Relaxed structures from a DFT study of randomly placed Y atoms on Al sites in Al2Y (Fd-3m); 5.9 per 100 lattice sites, or 9% of the Al sites

They can include metastable forms, forms that only their symmetry keeps from distorting, and reference structures, such as a clean host or a free molecule. Many lattices were held, and may come from another functional. Learned potentials proposed many of the starting structures, and made any amorphous part.

A periodic cell (124 Al and 80 Y atoms), relaxed in PBEsol with the lattice free:
204
Lattice="3.9593 -11.9452 7.9464 -11.9249 -7.9767 -3.9694 7.9234 -7.9434 -15.8648" pbc="T T T"
Y -3.979 -15.967 -19.788
Y -2.209 -13.985 -17.837
Al -3.096 -17.018 -16.817
Al -5.021 -15.062 -16.845
Al 0.996 -12.67 -16.849
Y -0.213 -16.095 -15.766
Y 3.983 -11.912 -15.812
Y 2.919 -16.936 -14.909
Y -1.081 -12.962 -14.887
Al 0.997 -10.87 -14.862
Al -1.092 -20.905 -14.835
Al 0.831 -18.977 -14.805
Al -3.101 -15.059 -14.809
Y 5.928 -9.993 -13.869
Y -2.08 -17.966 -13.833
Y -5.942 -14.003 -13.829
Y 1.952 -13.918 -13.812
Al 0.975 -9.015 -12.966
Al -1.079 -22.852 -12.881
Al -3.056 -20.889 -12.88
Al 4.954 -12.923 -12.866
Al 2.995 -10.955 -12.896
Al 2.884 -18.904 -12.774
Al 0.893 -16.944 -12.784
Al -1.079 -14.987 -12.788
Al 6.928 -14.895 -12.844
Al -3.075 -12.983 -12.8
Y -4.036 -15.976 -11.85
Y -7.851 -11.954 -11.922
Y 7.888 -11.964 -11.872
Y 4 -8.095 -11.914
Y -0.102 -19.897 -11.834
Y 3.954 -15.873 -11.839
Y 0.019 -11.901 -11.848
Al -1.051 -24.871 -10.946
Al 0.88 -22.794 -10.893
Al -3.031 -18.901 -10.899
Al 4.921 -18.857 -10.863
Al -1.041 -16.911 -10.885
Al 6.896 -16.865 -10.894
Al 0.947 -14.922 -10.861
Al 8.869 -14.903 -10.882
Al -4.961 -12.973 -10.9
Al 2.95 -12.936 -10.898
Al -2.982 -10.964 -10.884
Al 4.936 -10.978 -10.882
Al -1.041 -9.044 -10.921
Al 6.915 -9.017 -10.867
Al 2.904 -20.817 -10.845
Y -2.029 -21.811 -9.921
Y 5.949 -21.764 -9.93
Y 1.938 -17.874 -9.882
Y -2.011 -13.933 -9.916
Y 5.914 -13.907 -9.92
Y -5.848 -10.006 -9.859
Y 2.014 -10.019 -9.882
Y 9.854 -17.835 -9.844
Al 2.878 -22.741 -8.897
Al 8.926 -20.864 -8.91
Al 0.931 -20.812 -8.916
Al -1.046 -18.879 -8.92
Al 6.885 -18.882 -8.926
Al -3.011 -16.914 -8.93
Al 4.917 -16.861 -8.934
Al -4.976 -14.926 -8.927
Al 2.934 -14.9 -8.931
Al -6.928 -12.997 -8.91
Al 0.973 -12.944 -8.927
Al -0.998 -10.995 -8.919
Al 6.906 -10.954 -8.907
Y -9.008 -10.872 -8.87
Al -2.948 -9.046 -8.887
Al 4.961 -8.996 -8.892
Al 3.024 -6.999 -8.861
Y -0.029 -15.897 -7.951
Y 7.849 -15.843 -7.966
Y -0.077 -23.806 -7.932
Y -3.999 -19.861 -7.948
Y 3.921 -19.852 -7.93
Y -3.962 -11.984 -7.931
Y 3.945 -11.935 -7.935
Y -0.018 -8.037 -7.913
Al 6.925 -20.921 -6.988
Al 8.894 -18.969 -6.978
Al 0.964 -18.868 -6.954
Al -5.008 -16.892 -7.002
Al 2.927 -16.861 -6.984
Al -2.983 -14.92 -6.98
Al 4.9 -14.865 -6.982
Al -0.992 -12.942 -6.966
Al 6.889 -12.881 -6.957
Al 0.995 -10.968 -6.951
Al -2.932 -7.062 -6.969
Al -2.999 -22.804 -6.883
Al -0.986 -20.847 -6.939
Al -6.892 -11.006 -6.858
Al -4.914 -9.045 -6.918
Al 2.991 -8.99 -6.927
Al 4.974 -6.993 -6.941
Y 5.865 -17.905 -6.087
Y -1.953 -17.864 -6.03
Y 1.971 -13.906 -5.979
Y -1.953 -9.994 -5.964
Y 1.988 -6.058 -5.954
Y 1.893 -21.853 -5.935
Y -5.942 -13.975 -5.95
Y 5.941 -9.949 -5.938
Y -9.883 -10.043 -5.793
Al -2.98 -20.908 -5.053
Al -5.032 -18.877 -5.061
Al 2.895 -18.888 -5.054
Al -7.015 -16.899 -5.043
Al 0.992 -16.861 -5.024
Al -0.975 -14.906 -5.019
Al 6.858 -14.803 -4.997
Al -2.946 -12.938 -5.014
Al 4.937 -12.898 -4.992
Al -4.93 -11.014 -4.977
Al 2.96 -10.948 -4.99
Al 1.014 -8.995 -4.978
Al -0.965 -7.074 -4.972
Al -2.902 -5.06 -5.028
Al -0.994 -22.877 -4.921
Y 8.847 -16.918 -4.918
Al -6.92 -9.059 -4.913
Y -3.963 -15.894 -4.114
Y 0.049 -19.934 -3.984
Y 3.911 -15.859 -4.04
Y -7.991 -11.994 -3.968
Y 0.019 -11.947 -4.011
Y -3.876 -8.1 -3.984
Y 3.957 -7.963 -3.986
Y -0.09 -4.243 -3.86
Al -5.066 -20.879 -3.171
Al -4.972 -12.922 -3.073
Y -5.031 -4.949 -3.102
Y -2.983 -18.914 -2.97
Y 4.964 -18.919 -3.02
Al -0.904 -16.882 -3.034
Al -7.036 -14.918 -3.036
Al 0.994 -14.914 -3.024
Al 2.954 -12.903 -3.032
Al -2.912 -10.989 -3.025
Al 4.95 -10.923 -3.022
Al -0.96 -9.002 -2.984
Al 1.007 -7.047 -2.958
Al -9.025 -9.097 -2.91
Al 3.007 -5.063 -2.902
Al 6.903 -16.772 -2.808
Y -6.962 -7.037 -2.736
Y -6.07 -17.805 -2.086
Y -1.879 -13.893 -2.066
Y 1.913 -17.94 -2.016
Y 5.874 -13.9 -2.045
Y -6 -10.143 -2.004
Y 1.974 -9.936 -2.031
Y -1.876 -5.99 -1.972
Al 2.911 -14.944 -1.092
Al 0.995 -12.893 -1.064
Al -0.938 -10.943 -1.057
Al 4.945 -16.898 -0.966
Y -4.915 -14.971 -0.995
Al -7.079 -12.963 -1.001
Al -9.027 -11.062 -0.951
Al -2.868 -9.006 -1.029
Al 2.976 -6.979 -1.002
Al -4.689 -6.884 -0.976
Al -0.894 -18.962 -0.939
Al -2.763 -16.947 -0.907
Al 1.005 -5.054 -0.917
Al -0.971 -3.03 -0.903
Y 3.886 -11.83 -0.113
Y -8.062 -15.929 0.037
Y 0.122 -15.943 0.02
Y -3.921 -11.926 -0.021
Y 0.016 -7.979 0.007
Y -3.97 -19.842 0.198
Al 0.964 -10.884 0.942
Al 2.903 -17.078 0.953
Al -0.932 -12.825 0.978
Al 2.945 -8.932 0.965
Al -2.901 -6.956 1.036
Al -1.004 -5.01 1.019
Al -6.943 -18.805 1.07
Al -5.082 -16.968 1.124
Y 4.791 -14.879 1.115
Al 0.982 -3.058 1.061
Y -2.93 -14.967 1.167
Y 1.87 -13.824 1.896
Y -1.927 -18.102 1.957
Y -1.948 -9.962 2.032
Y 1.939 -6.012 2.002
Y -6.078 -13.857 2.081
Al 5.096 -12.536 2.816
Al 2.918 -10.828 2.916
Al -0.808 -14.673 3.035
Al 0.948 -8.897 2.961
Al -5.047 -18.917 3.061
Al -7.063 -16.897 3.054
Al -2.997 -12.808 3.085
Y 0.035 -11.807 3.986
Y -4.216 -15.881 4.086
Y 3.144 -13.017 4.842
Al 1.009 -14.929 4.982

A periodic cell (124 Al and 80 Y atoms), relaxed in PBEsol with the lattice free:
204
Lattice="7.9598 -11.9062 3.9673 -15.9008 -3.955 3.9705 0.0009 -7.9548 -15.9227" pbc="T T T"
Al 1.105 -10.987 -14.699
Y -2.102 -10.008 -13.875
Y -0.959 -6.979 -13.015
Al -5.01 -10.912 -12.888
Al 1.136 -9.005 -12.858
Al -3.068 -12.926 -12.818
Al -1.196 -14.875 -12.654
Y 3.972 -15.799 -11.885
Y -4.028 -7.999 -11.889
Y -4.044 -15.91 -11.812
Y 0.013 -11.911 -11.834
Y -7.864 -11.839 -11.838
Al 4.864 -18.932 -10.968
Al -6.935 -14.899 -10.888
Al -4.978 -12.904 -10.884
Al 3.018 -12.867 -10.874
Al -3.019 -10.932 -10.883
Al -0.998 -8.99 -10.886
Al -8.903 -8.91 -10.895
Al -1.065 -16.886 -10.843
Al 1.013 -14.824 -10.821
Al -12.842 -12.943 -10.834
Al -10.87 -10.857 -10.842
Y -5.956 -17.851 -9.942
Y 2.006 -17.926 -9.893
Y -9.837 -13.929 -9.858
Y 2.022 -9.958 -9.929
Y -5.968 -9.913 -9.923
Y -2.025 -5.941 -9.941
Y -2.037 -13.872 -9.823
Al -4.969 -6.958 -8.964
Y -7.062 -20.928 -8.852
Al 0.993 -20.846 -8.94
Al -1.002 -18.885 -8.914
Al -8.998 -18.767 -8.929
Al -10.881 -16.852 -8.914
Al -3.003 -16.898 -8.936
Al 4.9 -16.825 -8.927
Al -4.984 -14.893 -8.921
Al 3.002 -14.872 -8.91
Al -6.945 -12.9 -8.915
Al 1.007 -12.867 -8.949
Al -8.896 -10.886 -8.903
Al -1.001 -10.911 -8.947
Al -2.987 -8.956 -8.935
Al -10.887 -8.923 -8.93
Al -12.845 -14.873 -8.849
Y 0.055 -15.935 -8.015
Y -4.023 -11.865 -7.969
Y -0.028 -7.953 -8.008
Y -7.944 -7.92 -7.965
Y -3.923 -19.831 -7.925
Y -7.938 -15.87 -7.935
Y -11.852 -11.904 -7.935
Y 3.986 -11.907 -7.946
Al -1.017 -4.999 -7.065
Al 1.025 -18.88 -6.977
Al 2.983 -16.873 -6.962
Al -10.89 -14.881 -6.954
Al -3.076 -14.866 -7.017
Al 4.959 -14.871 -6.962
Al -8.916 -12.894 -6.96
Al -1.02 -12.805 -7.02
Al -6.942 -10.903 -6.971
Al 0.993 -10.897 -7
Al 2.938 -8.985 -7.043
Al -12.877 -8.927 -6.965
Al -4.957 -8.933 -6.998
Al -2.994 -6.956 -7.022
Al -9.144 -20.611 -6.905
Al -6.949 -18.762 -6.916
Al -4.984 -16.855 -6.946
Al -14.839 -10.929 -6.942
Y -2.013 -17.921 -6.012
Y -5.958 -13.91 -5.989
Y 2.043 -13.85 -6.021
Y -9.907 -9.926 -5.996
Y -1.993 -9.914 -6
Y -5.932 -5.967 -5.991
Y -5.823 -21.814 -5.898
Y -9.97 -17.778 -5.908
Al -6.922 -8.888 -5.063
Al -0.994 -6.967 -5.101
Al -3.028 -4.971 -5.082
Al -4.936 -18.831 -4.961
Al -6.949 -16.859 -4.984
Al 1.076 -16.944 -4.978
Al -8.914 -14.882 -4.992
Y -0.981 -14.896 -5.023
Al 6.946 -14.9 -5.046
Al -10.93 -12.928 -5.032
Al 4.955 -12.903 -5.021
Al -3.043 -12.825 -5.008
Al -12.928 -10.941 -5.036
Al -4.971 -10.918 -5.025
Al 2.962 -10.92 -5.014
Al -14.902 -8.929 -5.025
Al 0.985 -8.936 -5.036
Al -8.912 -6.908 -5.032
Y 0.006 -4.052 -4.156
Y -7.871 -11.973 -4.083
Y -11.926 -7.92 -4.114
Y -4.002 -7.899 -4.081
Y -7.908 -19.778 -3.969
Y -4.009 -15.911 -3.968
Y 3.965 -15.882 -4.036
Y 0.062 -11.879 -4.017
Al -8.782 -8.906 -3.171
Al -10.974 -11.049 -3.138
Al -3.003 -10.924 -3.057
Al -0.957 -8.966 -3.122
Al 1.014 -6.98 -3.111
Al -6.946 -6.857 -3.085
Al -5.006 -4.912 -3.066
Al -3.106 -2.978 -3.061
Al -2.972 -18.851 -2.997
Al -8.937 -16.858 -3.013
Al -0.956 -16.922 -2.965
Al -6.929 -14.903 -3.026
Al 1.049 -14.901 -2.964
Al -4.97 -12.916 -3.043
Al 2.98 -12.89 -3.015
Al 4.909 -10.919 -3.034
Y -2.036 -5.91 -2.228
Y -9.976 -13.962 -2.084
Y 5.87 -13.964 -2.148
Y -13.952 -9.967 -2.115
Y -5.947 -9.906 -2.087
Y -9.881 -5.886 -2.09
Y -5.97 -17.845 -2.03
Y -2.024 -13.84 -1.989
Y 1.991 -9.938 -2.043
Y -10.808 -8.978 -1.161
Al -4.931 -14.873 -1.058
Al 2.95 -14.892 -1.069
Y -8.862 -11.002 -1.066
Al -0.959 -10.97 -1.075
Al -12.847 -6.969 -1.115
Al 3.025 -6.962 -1.051
Al -6.971 -4.909 -1.052
Y 0.955 -4.818 -1.064
Al -2.965 -16.864 -1.038
Al -6.836 -12.993 -0.995
Al 0.992 -12.881 -1.019
Y -2.993 -8.833 -1.007
Al -5.061 -6.825 -1.03
Al -1.315 -3.019 -0.955
Y -8 -15.814 -0.132
Y -0.011 -15.827 -0.057
Y 3.945 -11.923 -0.068
Y 0.107 -8.032 -0.147
Y -11.981 -11.994 -0.036
Y -3.998 -11.915 0.021
Y -7.797 -7.878 0.02
Y -4.124 -3.999 0.015
Y 0.059 -0.284 0.06
Al -6.929 -18.922 0.832
Al -4.889 -16.882 0.845
Al -2.954 -14.847 0.926
Al -0.996 -12.905 0.944
Al 1.004 -10.969 0.926
Al 3.034 -8.971 0.914
Al -12.859 -8.95 0.903
Al -10.834 -6.962 0.92
Al -8.857 -4.953 0.88
Al -8.953 -12.944 1.035
Y 7.016 -12.888 0.986
Y -0.972 -5.131 1.003
Al -6.964 -2.937 0.98
Al -6.913 -10.94 1.097
Al -5.008 -8.925 1.11
Al -3.227 -6.94 1.216
Y -5.868 -13.852 1.941
Y 1.939 -13.878 1.946
Y -2.022 -9.967 2.015
Y -9.925 -9.908 2.024
Y -13.709 -5.925 1.96
Y 2.173 -5.926 2.04
Y 5.79 -9.901 2.051
Y -6.055 -5.88 2.099
Y -6.956 -16.851 2.844
Al -9.039 -14.791 2.906
Al -0.972 -14.832 2.926
Al -10.977 -12.879 2.952
Al -2.978 -12.878 2.984
Al 4.838 -12.923 2.967
Al 2.96 -10.969 3.006
Al -4.96 -10.921 3.019
Al -6.924 -8.927 3.045
Y 0.969 -8.842 2.978
Al -8.825 -7.029 2.981
Y -10.793 -4.949 3.028
Y -3.854 -15.849 3.88
Y -8.002 -11.86 3.966
Y -0.038 -11.935 4.009
Y -11.873 -7.949 4.062
Al -6.77 -14.84 4.917
Al 2.944 -12.944 4.967
Al -4.939 -12.85 4.991
Al -10.906 -10.887 4.952
Al -2.979 -10.911 5.006
Al -8.935 -8.905 5.006
Y -1.911 -13.82 5.933
Al -4.878 -14.833 7.007

A periodic cell (124 Al and 80 Y atoms), relaxed in PBEsol with the lattice free:
204
Lattice="-0.005 15.8768 0.0017 3.9733 -3.9723 -15.9088 -15.9115 -3.9646 -3.9836" pbc="T T T"
Y -8.954 6.949 -18.858
Al -10.975 -2.971 -18.819
Al -9.035 -1.038 -18.835
Al -11.058 4.95 -18.827
Y -9.973 -5.892 -17.854
Y -5.938 -2.039 -17.875
Y -5.996 5.903 -17.897
Y -10.013 2.055 -17.819
Al -6.971 -4.941 -16.885
Al -8.997 -3.011 -16.871
Al -1 -2.975 -16.882
Al -10.977 -1 -16.855
Al -2.991 -1.041 -16.911
Al -4.89 1.009 -16.874
Y -3.023 6.967 -16.866
Al -5.061 9.031 -16.85
Al -6.994 3.029 -16.832
Al -9.03 4.937 -16.798
Al -0.925 4.913 -16.797
Al -11.036 6.949 -16.825
Y -11.957 -3.977 -15.893
Y -3.936 -4.011 -15.938
Y 3.912 -3.966 -15.887
Y 0.005 -0.054 -15.898
Y -8.059 -0.015 -15.915
Y -11.999 3.972 -15.857
Y -4.061 3.998 -15.882
Y -7.959 7.994 -15.842
Y 0.073 8.053 -15.797
Y 3.928 3.988 -15.738
Al -6.942 -3.059 -14.981
Al -4.919 -1.046 -14.982
Al -3.029 0.993 -14.995
Al -0.995 3.036 -14.953
Al -8.989 -4.989 -14.921
Al 1.013 -2.973 -14.901
Al -12.905 -0.976 -14.878
Al 2.999 -1.018 -14.869
Al -10.97 1.027 -14.91
Al -9.001 3.021 -14.905
Al -6.997 4.947 -14.883
Al 1.04 4.967 -14.856
Al -12.941 6.968 -14.911
Al -5.092 7.012 -14.86
Al 2.969 6.979 -14.878
Al -10.985 8.941 -14.895
Al -0.98 10.969 -14.884
Al -3.013 9.036 -14.827
Y -10.028 -2.038 -13.979
Y -6.018 1.974 -13.991
Y -1.996 -2.024 -13.938
Y 2.03 1.999 -13.859
Y -9.957 5.964 -13.93
Y -1.903 5.994 -13.909
Y -6.028 9.989 -13.852
Y 1.962 9.959 -13.881
Al -3.195 2.967 -13.091
Al -4.88 -3.027 -12.958
Al -12.91 4.993 -12.976
Al -5.09 4.95 -12.952
Al -8.999 8.905 -12.95
Al -10.97 -4.984 -12.938
Al -12.926 -2.993 -12.934
Al 2.956 -2.952 -12.891
Y -6.989 -1.003 -12.942
Al 1.027 -1.035 -12.885
Y -1.031 1.049 -12.874
Al -9.025 1.069 -12.919
Al -10.95 2.99 -12.948
Al 2.991 4.991 -12.883
Al -7.011 6.97 -12.944
Al 1.024 7.008 -12.903
Al -0.953 9.002 -12.9
Al -2.963 10.936 -12.907
Y -8.052 -3.983 -11.953
Y -11.881 -0.039 -11.995
Y -3.98 7.956 -12.004
Y -7.961 3.98 -11.946
Y 0.156 4.027 -11.897
Y -11.942 7.915 -11.948
Y -0.008 11.932 -11.914
Y -3.988 0.01 -11.842
Al -12.953 -4.986 -10.956
Al -10.978 -3.012 -10.963
Al -12.88 2.979 -11.034
Al -10.901 4.947 -11.008
Y -2.927 4.909 -10.974
Al -8.982 6.919 -10.979
Al -6.973 8.862 -11.015
Al -4.877 10.869 -10.971
Al -2.947 -3.001 -10.913
Al -0.975 -1.059 -10.868
Al -9.05 -0.981 -10.912
Al -6.96 1.043 -10.875
Al 1.077 0.958 -10.864
Al -5.049 2.948 -10.897
Al -0.92 7.019 -10.944
Al 0.994 8.959 -10.938
Y -13.914 5.978 -10.089
Y -13.952 -2.065 -10.021
Y -9.902 2.044 -9.99
Y -10.002 9.888 -10.025
Y -1.977 9.923 -9.958
Y -5.885 -1.986 -9.926
Y 2.006 -2.023 -9.903
Y -6.015 5.983 -9.93
Y 1.998 5.951 -9.939
Y -1.971 1.922 -9.803
Al -12.738 1.024 -9.162
Al -9.027 -2.963 -8.964
Al -10.893 -1.027 -9.031
Al -8.915 4.927 -9.008
Al -10.881 6.916 -9.046
Al -12.956 8.948 -9.023
Al -4.906 8.878 -8.979
Al 0.984 10.921 -8.97
Al -0.989 12.893 -8.954
Al -2.979 -1.027 -8.913
Al -4.972 0.981 -8.907
Al -6.962 2.945 -8.944
Al 1.051 2.954 -8.916
Al -0.883 4.935 -8.929
Al -2.967 7.005 -8.948
Y -6.978 10.886 -8.936
Y -11.945 -4.022 -7.994
Y -7.923 -0.034 -8.006
Y 0.01 -0.029 -7.977
Y -11.785 3.875 -7.962
Y -8.007 7.853 -7.977
Y 0.016 7.994 -7.99
Y -4.021 3.918 -7.914
Y -3.932 11.941 -7.923
Al -14.958 -3.036 -6.983
Y -12.984 -0.868 -7.023
Al -10.79 1.035 -6.981
Al -8.883 2.935 -6.996
Al -0.959 2.886 -6.99
Al 1.018 4.891 -7.035
Al -6.942 4.954 -6.996
Y -12.946 6.825 -7.001
Al -4.977 6.944 -7
Al -10.927 8.931 -7.01
Al -2.967 8.92 -7.015
Al -1.01 10.934 -6.998
Al 0.964 12.9 -6.992
Al -6.965 -2.888 -6.928
Al -4.955 -0.976 -6.938
Al -2.982 0.957 -6.948
Al -9.058 10.922 -6.919
Al -15.094 4.947 -6.78
Y -2.001 5.891 -6.166
Y -9.821 5.897 -6.057
Y -1.961 -1.961 -5.997
Y -9.913 -1.926 -5.963
Y -5.978 1.946 -5.991
Y -14.008 9.92 -6.008
Y -5.951 9.883 -5.988
Y -13.979 2.018 -5.804
Al -5.018 4.941 -5.066
Al -6.962 6.952 -5.064
Al -8.964 8.886 -5.062
Al -1.028 8.968 -5.061
Al -2.924 10.95 -5.05
Al -12.932 -2.937 -5.004
Al -6.951 -0.962 -4.986
Al 0.957 -1.025 -5.012
Al -1 0.925 -5.009
Al -8.884 0.993 -4.983
Al -10.855 2.911 -5.014
Al -3.003 2.876 -5.047
Al -10.908 10.921 -5.033
Al -4.937 13.003 -5.007
Al -14.957 -0.992 -4.883
Al -13.12 4.873 -4.866
Y 1.004 6.899 -4.914
Al -15.017 6.981 -4.921
Y -0.057 3.83 -4.058
Y -3.943 7.934 -4.111
Y -8.039 11.995 -4.069
Y -3.964 0.021 -3.957
Y -7.869 3.937 -4.03
Y -11.942 7.982 -4.006
Y -0.076 11.924 -4.025
Y -11.907 0.075 -3.915
Al -7.048 8.859 -3.083
Al -8.959 -0.957 -2.996
Al -1.002 -0.985 -2.981
Al -6.941 1.01 -2.983
Al -5.006 2.922 -3.005
Y -10.924 4.982 -3.003
Y -2.936 4.969 -3.038
Al -8.876 6.994 -3.029
Y -4.976 10.884 -2.991
Al -10.904 12.997 -3.012
Al -2.937 12.989 -3.012
Al -1.007 7.079 -2.798
Y -1.963 1.939 -1.951
Y -5.983 6 -2.005
Y -5.957 13.999 -1.99
Y -2.008 9.973 -1.905
Al -1.033 12.945 -0.959
Al -2.974 14.93 -0.969
Al -0.981 4.966 -0.851
Al -2.949 6.985 -0.894
